Relaxed structures: In0.3125Ga0.6875As/GaAs0.8125P0.1875 on GaAs(001)

Each layer is strained to the substrate's lattice, and an alloy is one quasirandom cell.

A superlattice of the two layers (As44Ga39In9P4), relaxed in r2SCAN:
96
Lattice="7.9917 0 0 0 7.9917 0 0 0 34.4812" pbc="T T T"
In 0.03 4.012 0.796
Ga 3.964 4.057 0.777
In 3.964 7.937 0.778
In 0.036 7.972 0.792
As 5.896 4.095 2.25
As 5.993 7.897 2.347
As 2.092 4.003 2.373
As 2.004 0.003 2.468
Ga 2.025 2.02 3.834
In 5.974 2.024 3.796
Ga 2.011 5.978 3.826
Ga 5.979 5.973 3.78
As 4.019 5.989 5.225
As 7.967 5.974 5.206
As 0.082 2.008 5.31
As 3.918 2 5.346
Ga 4.002 4.031 6.675
Ga 7.985 4.023 6.672
Ga 4.001 7.954 6.673
Ga 7.984 7.956 6.67
As 1.999 4.095 8.034
As 5.977 0.001 8.119
As 5.991 3.997 8.1
As 2.009 7.89 8.052
In 2.02 2.009 9.546
Ga 5.97 2.014 9.544
Ga 2.016 5.979 9.527
Ga 5.975 5.981 9.533
As 0.014 5.993 10.879
As 7.893 1.992 11.001
As 3.981 5.913 10.974
As 4.09 2.095 11.098
In 0.01 4.035 12.557
Ga 3.996 4.044 12.557
In 0.011 7.946 12.563
In 3.991 7.96 12.565
As 2.092 4 14.113
As 5.904 4.118 14.053
As 2.001 0.007 14.217
As 5.998 7.878 14.159
Ga 2.015 2.026 15.583
In 5.989 2.029 15.568
Ga 2.014 5.976 15.573
Ga 5.978 5.97 15.609
As 0.01 5.968 16.986
As 3.986 5.988 17.022
As 0.094 2.02 17.08
As 3.911 2.004 17.093
Ga 0.021 7.963 18.425
Ga 3.977 7.975 18.444
Ga 0.021 4.024 18.463
Ga 3.976 4.013 18.457
As 5.991 4.008 19.84
As 5.997 7.98 19.823
As 2.002 4.025 19.884
As 1.997 7.962 19.866
Ga 1.994 1.994 21.233
Ga 5.999 1.995 21.22
Ga 2.037 5.997 21.308
Ga 5.954 5.996 21.265
As 4 1.995 22.618
As 7.989 1.996 22.642
P 4.006 5.996 22.632
As 7.982 5.995 22.655
Ga 4 4.038 23.981
Ga 4 7.948 23.981
Ga 7.988 0 24.052
Ga 7.988 3.995 24.05
As 2.021 4.002 25.419
As 5.971 4.001 25.424
As 2.022 7.985 25.416
As 5.969 7.986 25.421
Ga 2.052 1.994 26.819
Ga 5.94 1.994 26.819
Ga 2.045 5.996 26.83
Ga 5.947 5.996 26.83
P 3.998 1.994 28.17
As 7.989 1.988 28.184
P 3.997 5.995 28.175
As 7.99 6.003 28.188
Ga 3.999 0.002 29.485
Ga 3.999 3.991 29.474
Ga 7.987 3.999 29.571
Ga 7.988 7.987 29.611
As 2.028 3.994 30.909
As 5.961 3.999 30.929
As 2.047 7.989 30.949
As 5.943 7.984 30.968
Ga 2.035 2.015 32.327
Ga 5.953 2.014 32.345
Ga 2.078 5.972 32.332
Ga 5.908 5.971 32.372
As 0.02 5.989 33.628
As 0.006 1.998 33.667
As 3.986 2.093 33.796
P 3.968 5.9 33.758
